Relaxed structures: amorphous Si81Al12Y7 oxynitride with 66% N

A learned potential made each cell by melting and quenching, and DFT then relaxed it at 0 K.

A cell of the glass, with its volume free (Al5N40O20Si34Y3), relaxed in r2SCAN+rVV10:
102
Lattice="10.5477 0 0 0 10.5477 0 0 0 10.5477" pbc="T T T"
O 7.66 1.515 0.027
Si 8.561 7.598 0.115
Si 4.125 2.013 0.3
N 2.071 8.785 0.504
Al 3.913 9.617 0.51
N 6.93 7.604 0.603
N 1.049 5.767 0.827
Y 1.019 0.593 0.851
N 3.621 3.781 1.008
O 9.759 2.33 1.335
Si 8.528 1.155 1.414
N 9.51 7.637 1.553
N 9.523 10.353 1.58
Si 2.268 4.835 1.698
N 5.411 9.799 1.662
N 4.997 1.857 1.772
Al 1.957 7.454 1.807
Si 10.284 6.179 2.013
Si 6.371 8.415 2.04
O 9.437 4.769 2.224
N 3.222 6.084 2.196
Si 4.718 3.372 2.464
N 1.324 3.651 2.545
Si 5.81 0.581 2.648
Si 10.185 3.342 2.573
Si 9.203 9.031 2.613
N 2.066 0.979 2.685
N 7.427 1.356 2.696
O 6.035 4.245 2.799
O 5.456 7.372 2.896
O 2.973 8.52 2.938
N 7.599 8.888 3.095
N 0.748 6.729 3.224
Si 3.91 7.157 3.267
Si 2.207 2.448 3.422
N 3.763 3.147 3.856
N 9.752 2.417 3.964
Si 8.104 1.712 4.228
N 10.161 9.038 4.171
Y 1.884 10.009 4.205
Si 6.63 4.524 4.293
O 7.739 5.697 4.287
N 5.617 0.159 4.353
Si 0.302 7.429 4.662
Al 7.049 9.431 4.764
N 3.6 6.945 4.866
N 7.314 3.084 5.007
N 1.797 2.495 5.133
N 8.25 0.312 5.213
O 5.382 5.005 5.226
Si 0.136 2.225 5.403
Si 3.379 3.088 5.552
Si 9.641 10.022 5.605
O 0.327 0.594 5.741
Si 8.105 6.448 5.718
N 9.783 6.69 5.782
Si 4.866 0.189 5.852
N 7.057 7.837 5.862
N 1.455 8.002 5.866
N 3.369 9.93 5.897
Si 4.227 5.869 6.006
Si 3.153 8.173 6.092
N 3.099 4.55 6.469
N 4.441 1.968 6.606
N 9.72 3.007 6.619
Si 8.003 3.441 6.551
N 7.795 5.142 6.922
O 5.744 9.772 6.958
N 4.331 7.293 7.086
Al 0.114 7.673 7.079
Si 5.912 8.056 7.118
N 9.67 9.204 7.1
O 5.336 4.568 7.716
N 7.11 2.492 7.791
Si 5.422 2.887 7.873
Si 2.232 4.246 7.903
Y 2.703 0.689 7.964
N 1.543 2.687 8.107
Si 10.525 3.341 8.078
O 0.643 4.959 8.151
Si 6.705 5.417 8.235
O 2.662 9.14 8.27
N 6.501 7.11 8.473
O 9.04 0.82 8.555
Si 9.555 9.855 8.62
O 0.809 7.492 8.782
Si 8.139 2.037 9.114
O 2.884 4.942 9.211
N 9.354 3.329 9.32
O 0.556 10.1 9.266
Si 1.649 8.791 9.432
N 4.694 2.906 9.453
O 8.831 8.85 9.644
N 6.944 4.606 9.707
Al 0.521 5.993 9.664
Si 8.525 4.71 9.871
N 9.263 6.169 9.927
O 4.684 8.541 9.931
Si 4.261 4.522 10.044
Si 5.696 7.323 9.986
N 3.241 0.7 10.314
O 4.851 5.965 10.357

A cell of the glass, with its volume free (Al5N38O21Si33Y3), relaxed in r2SCAN+rVV10:
100
Lattice="10.6828 0 0 0 10.6828 0 0 0 10.6828" pbc="T T T"
O 6.333 5.69 0.348
Y 8.841 6.753 0.385
N 9.222 9.701 0.455
N 1.364 8.998 0.596
O 10.128 4.901 0.705
O 6.791 8.058 0.68
Si 3.047 1.314 0.764
Y 5.925 3.232 0.78
Al 7.405 9.716 0.926
Si 3.548 5.454 1.096
N 1.912 5.778 1.125
N 10.484 2.293 1.302
O 4.318 6.925 1.328
O 3.596 10.533 1.358
Al 9.159 3.615 1.458
Si 5.921 6.939 1.465
Si 10.493 9.378 1.478
Al 1.577 7.384 1.731
N 4.208 4.233 2.04
Si 2.338 9.714 1.954
O 7.796 2.655 2.21
N 2.422 1.985 2.261
N 10.475 7.79 2.433
Si 0.716 1.655 2.578
N 0.73 10.497 2.601
N 8.704 5.318 2.742
N 7.544 9.539 2.691
Si 3.185 3.339 2.99
N 2.448 8.426 2.997
N 6.469 6.869 3.119
Si 9.752 6.498 3.502
O 2.008 4.266 3.555
Si 7.24 2.721 3.717
N 6.279 4.125 3.809
Si 7.344 5.475 3.846
Si 7.3 8.24 3.775
N 6.275 1.283 3.876
Al 0.922 8.944 3.876
Si 7.379 10.628 3.959
N 0.196 2.387 4.092
O 8.907 0.417 4.253
Si 4.702 1.298 4.512
N 4.003 2.819 4.471
Si 0.774 3.992 4.534
N 0.155 5.655 4.544
N 8.672 7.464 4.506
N 6.63 9.402 4.941
N 8.348 2.769 5.008
N 3.992 10.61 5.02
Si 9.638 1.637 5.108
Si 5.084 4.057 5.083
Si 5.015 9.378 5.382
O 0.648 9.037 5.5
N 7.72 5.314 5.609
O 4.318 5.353 5.579
Si 8.473 6.766 6.091
N 1.228 4.16 6.238
Si 0.772 5.916 6.201
Si 7.658 3.682 6.256
N 5.944 3.275 6.363
N 4.718 8.15 6.386
O 2.243 1.601 6.508
N 10.11 1.16 6.621
O 2.114 6.646 6.699
Al 3.869 6.58 6.769
Si 2.367 3.093 6.887
N 9.984 6.503 6.906
Y 1.364 10.376 6.915
O 7.421 7.631 6.956
Si 5.96 7.981 7.606
N 8.367 3.121 7.741
Si 5.356 2.909 7.923
Si 9.258 1.594 7.987
N 3.634 3.341 8.01
O 5.813 1.382 8.3
N 5.18 6.646 8.321
O 6.084 9.394 8.414
N 8.334 0.233 8.641
Si 9.793 6.71 8.569
O 2.614 9.689 8.666
O 0.158 9.995 8.932
Si 6.641 0.137 8.981
O 8.502 5.549 9.044
N 6.151 4.01 9.052
Si 7.913 4.028 9.114
N 8.934 8.031 9.139
O 10.223 2.042 9.222
Si 9.289 9.628 9.369
Si 5.384 5.509 9.506
N 0.368 6.398 9.578
Si 3.214 3.492 9.727
Si 1.577 9.978 9.815
N 1.525 3.627 10.057
N 3.923 4.99 10.166
Si 0.559 2.208 10.446
N 1.665 0.884 10.504
O 6.518 0.172 10.619
N 4.079 2.267 10.569
O 8.109 3.463 10.616
Si 0.86 5.181 10.594

A cell of the glass, with its volume free (Al5N40O20Si34Y3), relaxed in r2SCAN+rVV10:
102
Lattice="10.578 0 0 0 10.578 0 0 0 10.578" pbc="T T T"
N 9.407 2.207 0.003
Si 9.978 6.618 0.323
N 4.504 9.519 0.27
N 4.201 1.729 0.507
O 1.47 9.386 0.507
Si 5.382 0.426 0.638
Al 8.929 9.422 0.815
Si 4.944 3.243 0.896
N 3.456 6.921 0.932
Si 4.618 5.715 1.049
N 6.689 2.907 1.091
N 0.549 5.659 1.205
O 6.162 6.251 1.32
O 9.307 7.747 1.312
Si 10.011 1.883 1.572
Si 3.852 8.488 1.558
N 0.996 1.11 1.989
Si 1.197 9.958 2.038
N 8.603 0.978 2.139
N 4.431 4.309 2.247
N 5.946 0.461 2.295
Si 7.087 1.802 2.397
N 10.51 3.198 2.529
Si 10.397 4.851 2.511
O 8.863 5.389 2.468
O 5.166 8.413 2.615
N 2.689 9.175 2.617
N 10.171 9.573 2.74
Y 6.886 4.878 3.096
O 7.679 9.191 3.188
Si 1.092 2.229 3.336
Si 6.039 9.612 3.306
Si 8.845 10.418 3.397
Y 9.506 7.418 3.516
N 7.295 2.762 3.731
Si 3.59 4.198 3.777
N 2.468 2.875 4.147
O 0.212 5.296 4.096
O 2.803 5.558 4.177
Si 2.265 8.755 4.248
N 1.028 7.657 4.282
O 1.651 10.242 4.43
O 0.181 1.606 4.598
O 7.695 6.323 4.59
O 4.957 4.323 4.764
Si 1.417 6.153 4.882
N 8.234 0.447 4.99
N 5.619 9.689 4.962
Si 7.879 2.197 5.198
Si 0.7 0.35 5.498
Si 4.883 8.359 5.635
N 3.24 8.407 5.676
Si 2.354 2.508 5.971
O 8.374 8.287 6.048
N 8.964 3.157 6.092
Si 7.497 6.894 6.067
Si 5.051 3.558 6.229
O 10.214 9.944 6.174
N 3.957 2.353 6.299
N 6.486 2.569 6.317
Si 8.607 9.911 6.29
N 5.828 7.219 6.421
N 1.776 0.989 6.578
N 1.482 6.314 6.608
Y 5.275 0.666 6.788
N 1.295 3.578 6.77
Si 10.247 3.148 7.191
Al 7.587 3.685 7.196
Al 2.261 7.879 7.285
N 7.585 5.656 7.352
N 4.875 4.735 7.538
Si 1.223 5.065 7.73
O 7.893 10.342 7.688
Si 5.878 6.106 7.778
O 9.994 1.724 8.011
Si 1.973 0.254 8.077
N 10.162 4.598 8.197
N 1.344 9.287 8.157
O 5.748 9.489 8.378
O 3.61 8.003 8.47
N 3.654 0.263 8.592
O 3.506 2.859 8.809
Si 3.808 4.43 8.922
Si 8.663 5.032 8.877
N 7.68 3.596 8.993
N 2.341 5.266 9.041
Si 4.278 9.293 9.147
O 5.898 6.737 9.229
Si 7.157 9.963 9.178
N 1.504 1.242 9.474
Si 10.348 1.197 9.528
Si 3.166 1.579 9.702
Si 0.627 9.008 9.684
N 0.498 7.33 9.811
N 6.711 0.887 9.971
N 9.901 10.157 9.953
Si 7.646 2.417 10.214
N 8.567 6.053 10.15
N 4.655 4.529 10.391
N 7.45 8.878 10.413
Al 7.067 7.072 10.509
Al 1.89 6.292 10.571

A cell of the glass, with its volume free (Al5N40O20Si34Y3), relaxed in r2SCAN+rVV10:
102
Lattice="10.5882 0 0 0 10.5882 0 0 0 10.5882" pbc="T T T"
O 7.805 1.442 0.13
N 2.174 3.963 0.131
N 6.136 5.434 0.242
Si 0.751 0.763 0.335
O 4.016 9.54 0.254
Y 5.711 0.527 0.463
Si 8.856 2.659 0.491
Si 1.439 7.656 0.694
N 10.329 8.08 0.737
Si 9.202 9.404 0.832
N 2.31 1.333 0.901
N 8.667 5.76 1.265
N 1.095 6.045 1.275
N 10.262 0.055 1.535
N 7.668 9.23 1.461
Si 2.329 4.885 1.577
O 3.841 5.484 1.585
Si 5.397 5.875 1.745
Si 10.076 6.672 1.652
Si 3.992 8.794 1.761
N 5.256 7.564 1.93
N 8.435 3.146 2.07
N 2.268 8.476 2.056
Si 6.471 8.708 2.465
O 6.283 1.731 2.6
Al 2.22 2.006 2.616
Si 8.16 4.773 2.618
N 5.091 9.913 2.551
N 2.354 3.883 2.967
N 6.424 5.092 3.011
Si 10.174 0.357 3.218
N 10.23 7.264 3.229
Si 7.733 2.105 3.258
Si 1.096 8.194 3.415
N 0.648 1.674 3.479
Al 5.114 0.865 3.569
N 8.633 0.785 3.861
N 3.599 1.785 3.929
N 9.204 4.924 3.985
N 6.817 8.314 4.164
N 0.427 9.658 4.175
Si 3.277 3.439 4.335
Al 0.108 6.007 4.453
N 1.792 7.077 4.563
Si 6.14 4.557 4.674
N 7.382 3.147 4.776
O 4.034 8.85 4.866
Si 0.716 2.073 5.066
Si 5.651 9.21 5.08
N 5.735 0.291 5.23
N 4.44 4.435 5.192
Si 9.024 3.907 5.319
O 1.968 3.058 5.493
Si 7.155 7.42 5.579
Si 2.897 7.823 5.571
O 9.863 2.527 5.674
N 6.689 5.75 5.836
Si 0.708 9.87 5.835
O 0.008 4.896 5.919
Y 7.79 0.927 6.002
O 1.19 0.855 6.103
Y 3.665 0.416 6.228
O 2.094 9.127 6.274
N 8.649 7.063 6.449
N 6.163 8.472 6.583
N 3.864 7.002 6.701
Si 3.971 5.29 6.8
O 8.511 4.208 7.043
N 10.136 9.499 7.024
O 0.707 6.902 7.102
N 2.422 4.787 7.225
Si 7.79 5.73 7.173
N 4.06 2.222 7.274
Al 2.477 2.993 7.302
Si 0.877 5.309 7.288
Si 9.932 7.789 7.262
Si 4.848 8.111 7.639
O 6.548 2.871 8.011
O 3.936 9.431 8.031
N 8.709 1.553 8.058
N 4.862 4.787 8.219
Si 4.987 3.009 8.443
Si 8.112 3.079 8.35
O 0.223 4.557 8.629
N 7.408 5.965 8.782
O 1.859 2.455 8.894
O 9.975 7.892 8.859
Si 10.393 9.522 8.868
O 5.15 7.385 9.045
O 6.511 0.046 9.062
Si 5.699 5.875 9.233
Si 8.01 0.566 9.266
Al 2.866 9.324 9.513
N 1.196 10.254 9.571
Si 0.826 3.512 9.758
N 9.115 10.04 9.797
N 8.409 3.818 9.878
O 2.274 7.727 9.918
N 4.597 2.377 10.002
Si 2.988 2.474 10.385
Si 7.808 5.334 10.38
N 10.458 2.31 10.563

A cell of the glass, with its volume free (Al5N40O20Si34Y3), relaxed in r2SCAN+rVV10:
102
Lattice="10.6685 0 0 0 10.6685 0 0 0 10.6685" pbc="T T T"
O 0.056 7.781 0.043
O 7.778 3.857 0.262
Si 10.056 6.356 0.269
O 8.427 6.497 0.305
O 3.385 6.751 0.32
Si 4.673 7.707 0.309
N 10.452 2.903 0.458
N 2.604 2.745 0.553
Y 2.046 5.189 0.727
O 7.279 9.153 0.79
N 0.908 0.411 0.928
Si 8.88 2.899 1.068
Si 1.06 2.062 1.165
Si 6.395 1.363 1.513
N 5.416 2.762 1.767
O 10.499 5.748 1.758
N 8.089 1.535 1.862
O 2.237 8.997 1.949
Y 6.55 4.798 1.997
N 4.992 8.261 1.966
Si 3.796 2.828 2.229
Si 6.519 9.207 2.214
Si 1.031 10.079 2.25
O 5.961 0.072 2.455
N 3.244 4.443 2.514
O 10.255 9.329 2.501
N 8.787 3.728 2.566
O 1.078 2.594 2.743
Si 3.525 8.595 2.864
Si 9.511 5.201 3.059
N 8.005 5.958 3.205
Si 8.254 2.307 3.384
O 2.953 7.086 3.496
N 7.608 8.687 3.488
O 1.372 0.244 3.592
N 3.766 1.767 3.761
Si 3.379 5.414 3.833
Si 9.3 9.02 3.771
Si 0.301 2.911 4.144
N 10.611 4.613 4.208
N 3.543 9.597 4.213
N 6.83 2.398 4.316
O 4.979 5.365 4.273
Si 2.75 0.452 4.421
N 9.586 1.89 4.361
Si 7.939 7.147 4.369
N 9.632 7.502 4.639
Si 5.214 1.703 4.772
N 9.82 9.876 5.179
N 2.387 5.582 5.266
Si 2.649 7.293 5.345
N 5.577 0.178 5.456
Si 9.491 0.778 5.629
N 1.204 3.039 5.639
Si 0.921 4.75 5.616
Si 5.32 6.212 5.694
N 7.009 6.573 5.696
N 4.292 7.495 5.69
Al 4.644 9.296 5.685
Si 10.383 8.355 5.949
Si 7.039 2.721 5.998
N 1.485 8.349 6.002
N 2.226 0.586 6.096
N 5.298 2.734 6.22
O 7.849 4.057 6.431
N 7.915 1.264 6.593
N 7.414 9.154 6.571
Si 6.689 10.618 6.702
Si 1.263 1.832 6.894
O 0.167 5.371 6.873
N 10.388 1.117 6.993
Si 7.167 5.463 6.972
Si 2.184 9.726 6.976
N 5.449 5.271 7.139
N 3.788 9.425 7.347
N 9.782 7.939 7.539
Si 4.957 3.697 7.632
Si 8.416 8.925 7.844
Si 9.061 1.271 8.045
Al 10.039 6.175 8.149
N 6.045 0.026 8.341
O 1.378 9.886 8.334
N 7.922 5.66 8.523
N 1.407 2.394 8.571
O 3.621 3.676 8.597
N 6.12 3.046 8.702
Si 4.414 10.105 8.715
N 9.08 2.748 8.763
N 8.803 10.398 8.863
O 7.507 8.265 9.122
N 3.971 1.073 9.25
Al 7.701 3.778 9.181
Si 5.675 1.507 9.259
Si 2.892 2.385 9.428
Al 10.66 3.406 9.36
N 0.015 5.33 9.693
Si 7.384 6.78 9.775
Y 0.135 9.741 9.947
Al 7.215 10.083 9.949
O 4.614 8.995 9.958
O 5.934 6.648 10.526
N 6.505 0.975 10.579

A cell of the glass, with its volume free (Al5N38O21Si33Y3), relaxed in r2SCAN+rVV10:
100
Lattice="10.6083 0 0 0 10.6083 0 0 0 10.6083" pbc="T T T"
N 2.877 1.032 0.149
Si 6.445 7.854 0.092
Si 0.533 8.755 0.136
O 7.319 6.52 0.442
Si 1.577 2.062 0.5
O 1.122 7.265 0.487
N 8.462 0.092 0.634
N 9.782 5.195 0.835
O 0.104 1.525 0.891
Si 4.52 6.032 0.964
O 7.293 3.909 1.092
Si 5.584 3.781 1.293
Si 8.15 5.366 1.251
N 5.78 8.674 1.406
Si 9.907 0.244 1.5
Si 0.41 6.165 1.505
Si 4.044 8.706 1.479
N 5.293 2.206 1.685
N 3.523 7.12 1.72
N 0.481 9.587 1.709
Al 3.707 1.265 1.851
O 2.296 2.605 1.899
Y 7.375 1.697 2.139
O 1.627 5.195 2.157
N 5.278 5.18 2.33
N 3.602 9.951 2.505
N 7.891 5.945 2.839
N 10.459 7.169 2.751
O 9.267 0.599 3.032
Si 1.706 3.707 3.027
Si 0.606 8.654 3.165
Al 6.386 8.823 3.166
N 0.141 3.324 3.309
Si 6.336 5.837 3.534
Si 8.92 7.128 3.502
N 8.164 8.681 3.487
Y 3.137 6.207 3.675
O 3.567 1.313 3.863
N 5.948 10.541 3.89
N 3.066 3.961 4.026
N 5.598 7.352 4.039
Si 4.212 10.39 4.01
N 7.959 3.077 4.121
Si 8.939 10.024 4.157
O 1.849 8.21 4.316
Si 9.596 3.31 4.411
N 10.445 9.391 4.526
Si 3.747 2.642 4.889
O 9.268 6.492 4.934
N 6.288 5.219 5.181
Si 6.351 0.773 5.348
N 5.554 2.391 5.26
O 8.165 0.29 5.376
Si 6.878 3.546 5.414
O 3.948 9.746 5.521
Si 5.49 6.761 5.649
O 3.837 6.368 5.739
Si 0.932 8.813 5.712
O 10.148 3.321 5.93
N 2.708 2.303 6.17
Si 9.33 7.043 6.44
N 0.38 7.519 6.732
N 1.2 10.121 6.73
Si 1.746 1.139 6.829
N 8.174 8.17 6.757
N 6.168 10.536 6.808
N 7.747 3.278 6.897
Si 4.861 9.458 6.946
O 1.895 5.201 7.024
N 5.451 7.779 7.033
Al 7.912 9.935 7.028
Si 3.392 5.915 7.233
O 9.096 5.71 7.29
Si 9.523 2.746 7.358
N 0.23 1.608 7.652
N 4.357 4.781 7.933
Si 1.161 6.504 7.869
Si 8.097 4.599 7.965
Al 7.05 7.482 8.02
Si 0.118 10.517 8.187
O 2.629 1.081 8.282
Y 2.705 3.31 8.289
N 2.734 7.107 8.287
N 3.99 9.573 8.436
N 9.067 10.335 8.391
N 6.903 5.636 8.554
N 9.246 3.612 8.808
Si 5.356 5.35 9.147
O 0.451 5.795 9.07
Si 3.774 8.074 9.205
N 7.119 8.72 9.447
N 1.123 9.82 9.474
Si 2.797 10.497 9.459
Al 10.428 4.406 9.896
Si 8.502 9.651 9.884
N 4.986 6.995 9.956
O 1.3 3.348 10.112
O 9.611 8.479 10.289
N 4.774 4.58 10.598
O 3.283 8.971 10.585
